Relaxed surfaces of BaPb2S3O12 (P1)

Miller indices refer to the conventional cell with roughly a = 8.7 Å, b = 9.0 Å, c = 13.2 Å, alpha = 94.9°, beta = 90.2°, gamma = 90.3°. A slab's termination, or an adsorbate's site, needn't be the most stable one. Unless it was free, the lattice is the bulk crystal's, which may come from another functional.

A (011) slab (8 Ba, 96 O, 16 Pb and 24 S atoms), relaxed in r2SCAN with the first 60 atoms held:
144
Lattice="8.6102 0 0 -0.0042 16.3267 0 0 0 29.291" pbc="T T F"
Ba 8.544 10.881 12.234
Ba 8.55 16.286 12.172
Ba 8.496 5.441 12.314
S 2.189 2.692 12.372
O 6.114 3.926 12.412
O 6.129 6.965 12.386
S 2.16 8.164 12.377
S 2.176 13.597 12.415
O 6.302 14.722 12.429
O 6.319 1.535 12.458
O 6.211 9.372 12.478
O 6.173 12.323 12.491
O 2.138 3.982 13.108
O 2.067 6.946 13.229
O 2.147 12.309 13.157
O 1.894 1.601 13.349
S 6.414 2.76 13.299
S 6.362 8.131 13.291
O 2.047 9.35 13.272
S 6.4 13.539 13.326
Pb 4.263 5.463 13.42
O 1.897 14.699 13.376
Ba 4.193 16.303 13.401
Pb 4.277 10.83 13.457
O 7.787 2.902 13.815
O 7.73 8.054 13.827
O 7.744 13.479 13.921
O 5.326 8.128 14.349
O 5.327 13.619 14.342
O 5.4 2.693 14.37
O 0.007 0.086 14.921
O 6.475 5.439 14.952
O 0.024 10.771 14.968
O 0.297 5.444 15.104
O 6.204 10.879 15.302
O 6.195 16.289 15.268
Pb 1.046 2.639 15.718
Pb 1.09 8.145 15.722
S 7.513 0.004 15.899
O 3.298 4.197 15.933
S 7.622 5.43 15.852
S 7.523 10.833 15.938
Pb 0.944 13.573 15.896
O 3.315 1.201 15.965
O 3.285 6.631 15.953
O 3.275 9.615 16.013
O 3.442 12.036 15.957
O 3.466 15.11 15.983
O 7.609 4.208 16.718
O 7.606 6.632 16.744
O 7.698 15.094 16.733
O 7.609 1.193 16.804
S 3.317 5.407 16.811
O 7.612 9.642 16.834
S 3.171 10.856 16.842
O 7.697 12.068 16.779
S 3.203 16.312 16.835
Pb 5.263 13.539 16.882
Pb 5.311 2.728 16.986
Pb 5.343 8.123 16.994
O 8.555 4.976 7.832
O 0 10.429 7.806
O 0.159 15.839 7.815
O 6.338 15.725 8.221
O 6.164 4.898 8.433
O 6.208 10.341 8.361
S 7.579 10.578 8.828
S 7.673 15.983 8.77
Pb 1.048 2.701 8.885
S 7.541 5.136 8.876
O 3.272 9.658 8.945
O 3.225 15.087 8.931
O 3.291 1.227 8.963
O 3.148 4.193 8.988
O 3.519 6.63 8.961
Pb 1.023 8.063 9.027
O 3.473 12.118 8.962
Pb 1.129 13.468 8.976
O 7.741 0.993 9.448
O 7.655 6.486 9.521
O 7.681 11.91 9.507
S 3.162 5.466 9.783
S 3.222 10.907 9.768
S 3.276 16.321 9.775
O 7.834 4.091 9.949
Pb 5.27 8.503 9.9
O 7.845 9.513 9.898
Pb 5.351 13.965 9.865
O 7.885 14.93 9.863
Pb 5.242 3.041 9.988
O 1.826 5.68 10.367
O 1.881 11.012 10.37
O 4.549 16.237 10.563
O 2.126 0.004 10.685
O 4.285 10.769 10.813
O 4.193 5.242 10.85
O 1.129 2.696 11.33
O 0.996 8.191 11.442
O 1.07 13.582 11.408
O 3.431 8.164 11.663
O 3.524 2.461 11.809
O 3.484 13.8 11.788
O 1.831 10.974 17.401
O 1.868 16.222 17.414
O 4.619 5.409 17.537
O 2.189 5.39 17.735
O 4.28 0.083 17.865
O 4.225 10.808 17.887
O 1.095 8.104 18.343
O 1.117 2.666 18.401
O 0.978 13.588 18.431
O 3.408 13.793 18.717
O 3.526 2.925 18.77
O 3.499 7.856 18.773
Ba 8.555 5.291 19.21
Ba 8.507 0.076 19.306
O 6.269 3.753 19.257
Ba 8.482 10.822 19.342
O 6.025 12.317 19.329
S 2.218 2.691 19.413
S 2.166 8.071 19.377
O 5.996 9.328 19.39
S 2.106 13.609 19.402
O 6.407 6.947 19.501
O 6.259 14.733 19.476
O 6.02 1.379 19.693
O 2.227 1.381 20.112
O 2.16 9.382 20.085
O 2.116 12.324 20.141
Pb 4.205 16.036 20.24
S 6.36 2.699 20.34
Ba 4.205 5.413 20.259
O 1.9 6.964 20.32
S 6.353 8.195 20.341
Pb 4.2 10.835 20.301
S 6.308 13.455 20.288
O 1.913 14.757 20.319
O 1.971 3.797 20.362
O 7.751 2.626 20.794
O 7.647 13.262 20.83
O 7.667 8.501 20.897
O 5.284 8.037 21.329
O 5.235 13.506 21.285
O 5.393 3.045 21.379

A (011) slab (8 Ba, 96 O, 16 Pb and 24 S atoms), relaxed in r2SCAN with the first 60 atoms held:
144
Lattice="8.6102 0 0 -0.0042 16.3267 0 0 0 29.3798" pbc="T T F"
Pb 1.113 2.716 12.297
Pb 1.064 13.537 12.294
S 7.645 0 12.428
O 3.308 1.202 12.528
S 7.546 5.404 12.513
O 3.465 6.607 12.532
Pb 0.967 8.144 12.472
S 7.531 10.902 12.475
O 3.334 12.099 12.541
O 3.317 15.094 12.508
O 3.297 4.186 12.588
O 3.489 9.681 12.559
O 7.629 1.203 13.32
O 7.721 9.665 13.308
O 7.628 15.105 13.293
O 7.635 4.213 13.41
S 3.194 5.427 13.417
O 7.72 6.639 13.354
S 3.226 10.883 13.411
O 7.628 12.09 13.38
S 3.336 16.304 13.386
Pb 5.286 8.11 13.457
Pb 5.366 2.694 13.569
Pb 5.33 13.626 13.562
O 1.85 5.549 13.977
O 1.871 10.791 13.953
O 4.628 16.303 14.126
O 2.198 16.294 14.302
O 4.248 5.369 14.457
O 4.265 10.975 14.458
O 1.141 2.691 14.921
O 1.005 8.175 15.035
O 1.104 13.577 14.983
O 3.442 8.19 15.268
O 3.533 2.466 15.418
O 3.507 13.815 15.421
Ba 8.544 10.881 15.831
Ba 8.55 16.286 15.768
Ba 8.496 5.441 15.911
S 2.189 2.692 15.969
O 6.114 3.926 16.009
O 6.129 6.965 15.983
S 2.16 8.164 15.974
S 2.176 13.597 16.012
O 6.302 14.722 16.025
O 6.319 1.535 16.055
O 6.211 9.372 16.075
O 6.173 12.323 16.088
O 2.138 3.982 16.705
O 2.067 6.946 16.826
O 2.147 12.309 16.754
O 1.894 1.601 16.946
S 6.414 2.76 16.896
S 6.362 8.131 16.888
O 2.047 9.35 16.869
S 6.4 13.539 16.923
Pb 4.263 5.463 17.017
O 1.897 14.699 16.973
Ba 4.193 16.303 16.997
Pb 4.277 10.83 17.054
O 0.985 13.372 7.925
O 1.021 2.54 7.98
O 1.042 7.765 7.954
O 3.42 2.069 8.248
O 3.4 13.066 8.228
O 3.456 7.541 8.361
S 2.148 13.518 8.823
O 6.239 1.586 8.91
S 2.201 2.598 8.865
Ba 8.599 5.312 8.878
S 2.15 7.94 8.911
Ba 8.579 10.916 8.853
Ba 8.487 0.035 9.038
O 6.293 9.394 8.981
O 6.408 12.473 9.034
O 6.136 14.898 8.989
O 6.166 4.026 9.062
O 6.42 6.953 9.053
O 2.366 4.005 9.336
O 2.225 14.931 9.299
O 2.182 9.366 9.362
S 6.364 2.765 9.814
S 6.475 8.209 9.848
S 6.433 13.721 9.842
Pb 4.289 0.312 9.974
Ba 4.258 11.064 10.021
O 1.893 12.622 10.03
O 1.926 1.722 10.07
Pb 4.328 5.78 10.051
O 1.891 7.054 10.102
O 7.73 2.765 10.389
O 7.797 13.891 10.407
O 7.78 8.308 10.527
O 5.343 8.152 10.829
O 5.316 2.634 10.864
O 5.408 13.598 10.908
O 6.517 0.023 11.505
O 0.046 5.355 11.537
O 0.039 10.994 11.504
O 0.333 0.02 11.694
O 6.226 10.855 11.832
O 6.228 5.446 11.876
O 7.769 2.899 17.438
O 7.71 8.058 17.456
O 7.736 13.487 17.52
O 5.297 8.129 17.928
O 5.318 13.617 17.938
O 5.375 2.692 17.955
O 0.009 0.142 18.571
O 6.368 5.417 18.608
O 0.079 10.952 18.636
O 0.191 5.517 18.698
O 6.248 10.784 18.797
O 6.196 16.226 18.808
O 3.502 6.617 19.324
O 3.516 12.058 19.321
O 3.489 1.232 19.376
Pb 1.01 2.282 19.389
Pb 1.113 7.72 19.43
Pb 1.005 13.189 19.423
S 7.536 5.407 19.501
S 7.475 16.279 19.528
S 7.512 10.824 19.552
O 3.313 15.175 19.877
O 3.309 4.268 19.984
O 3.289 9.706 19.964
O 7.565 4.172 20.3
O 7.669 15.036 20.297
O 7.486 1.169 20.406
Pb 5.368 2.621 20.391
O 7.5 6.635 20.364
Pb 5.434 8.101 20.355
O 7.645 9.602 20.362
O 7.517 12.068 20.396
Pb 5.374 13.505 20.356
S 3.24 0.207 20.485
S 3.307 5.661 20.502
S 3.267 11.098 20.487
O 1.885 0.489 20.983
O 1.943 11.452 21.021
O 2.002 6.026 21.083
O 4.44 5.877 21.412
O 4.364 11.314 21.442
O 4.3 0.398 21.48

A (010) slab (8 Ba, 96 O, 16 Pb and 24 S atoms), relaxed in r2SCAN with the first 84 atoms held:
144
Lattice="8.6102 0 0 0.0187 12.9635 0 0 0 34.4354" pbc="T T F"
O 1.16 8.104 12.206
O 3.483 12.69 12.318
S 3.213 11.219 12.423
Ba 4.216 4.697 12.48
O 6.338 6.519 12.532
O 3.552 7.645 12.501
O 1.869 11.018 12.959
O 7.738 12.271 13.026
Pb 0.967 1.051 13.1
S 2.208 7.537 13.086
O 1.913 6.091 13.317
O 4.267 10.607 13.265
O 0.025 3.966 13.818
O 6.133 8.554 13.788
Pb 5.286 0.489 13.91
S 6.433 7.092 13.902
O 3.489 2.296 14.005
O 6.218 3.675 14.042
O 7.806 6.932 14.413
O 2.157 8.223 14.404
Ba 8.515 9.88 14.527
O 7.721 1.877 14.626
S 7.531 3.368 14.596
O 5.419 6.456 14.766
O 3.334 4.338 15.3
O 1.024 12.652 15.271
S 3.226 2.845 15.372
O 6.148 11.122 15.412
Pb 4.282 9.299 15.469
O 3.46 12.539 15.476
O 1.871 2.474 15.778
Pb 1.064 5.681 15.871
O 7.628 3.877 16
O 2.085 10.649 16.111
S 2.179 12.135 16.054
O 4.265 2.355 16.303
O 6.494 8.449 16.743
O 6.211 0.132 16.794
S 6.381 11.612 16.805
O 3.317 6.874 16.895
O 0.315 8.372 16.873
Pb 5.33 5.069 16.985
O 7.749 11.257 17.214
Ba 8.544 1.533 17.406
O 2.066 12.646 17.449
S 7.641 7.954 17.495
O 7.628 6.458 17.56
O 5.345 11.036 17.692
O 1.104 4.258 18.153
O 3.304 8.909 18.23
S 3.336 7.416 18.288
Pb 4.277 0.827 18.407
O 6.173 2.605 18.403
O 3.507 4.221 18.651
O 4.628 7.013 18.91
O 7.625 8.482 18.896
Pb 1.108 10.308 18.856
O 2.147 2.233 18.955
S 2.176 3.717 19.029
O 2.198 6.91 19.052
O 6.302 4.656 19.65
O 0.043 12.923 19.644
S 6.4 3.175 19.763
Pb 5.361 9.6 19.913
O 3.293 11.385 19.897
O 6.223 12.832 19.984
O 7.744 2.803 20.231
Ba 8.55 6.11 20.281
O 1.897 4.124 20.434
S 7.541 12.45 20.493
O 7.631 10.963 20.602
O 5.327 2.693 20.66
O 1.137 8.865 21.049
O 3.442 0.487 21.161
Ba 4.193 5.458 21.323
O 3.529 8.406 21.344
S 3.19 11.98 21.266
O 6.315 7.28 21.375
O 1.846 11.779 21.802
O 7.697 0.069 21.869
Pb 0.944 1.812 21.943
S 2.185 8.298 21.929
O 4.244 11.368 22.108
O 1.89 6.852 22.16
O 3.402 6.251 8.042
O 8.562 8.131 8.097
Pb 5.28 4.696 8.463
O 7.27 6.115 8.616
O 6.174 8.301 8.637
S 7.436 7.58 8.845
O 1.1 3.414 9.38
S 3.273 6.746 9.418
O 6.343 1.803 9.48
O 3.251 8.226 9.503
O 3.537 3.325 9.707
Pb 4.302 0.3 10.028
O 2.122 6.199 10.126
O 4.552 6.268 10.131
O 2.197 1.401 10.241
S 2.184 2.897 10.187
Pb 1.052 9.392 10.171
O 7.785 7.736 10.329
O 6.23 3.906 10.671
O 8.582 12.187 10.746
S 6.448 2.417 10.806
O 3.315 10.68 11.039
Pb 5.437 8.716 11.096
O 6.17 11.981 11.208
Ba 8.597 5.228 11.328
O 7.708 2.21 11.501
O 5.293 1.871 11.635
O 2.027 3.376 11.604
S 7.553 11.687 11.642
O 7.679 10.195 11.776
O 6.148 9.338 22.639
O 8.602 4.741 22.797
S 6.386 7.858 22.763
O 6.206 4.341 22.928
O 3.029 2.874 23.021
Pb 5.106 1.374 23.064
O 7.779 7.702 23.283
O 2.122 8.957 23.256
Ba 8.499 10.716 23.304
O 7.748 2.581 23.51
S 7.475 4.061 23.562
O 5.379 7.251 23.612
O 3.157 5.098 23.936
O 1.084 0.444 24.109
O 6.162 11.895 24.142
O 3.484 0.028 24.334
S 3.083 3.649 24.322
Pb 1.025 6.182 24.34
Pb 4.265 10.352 24.265
O 7.585 4.495 24.965
O 1.965 11.319 25.002
S 2.179 12.79 24.97
O 4.242 3.196 25.058
O 1.798 3.497 25.053
O 6.065 0.849 25.609
S 6.332 12.346 25.592
O 7.739 12.111 25.968
Ba 8.48 1.891 26.059
O 2.069 0.43 26.293
O 5.378 11.581 26.386
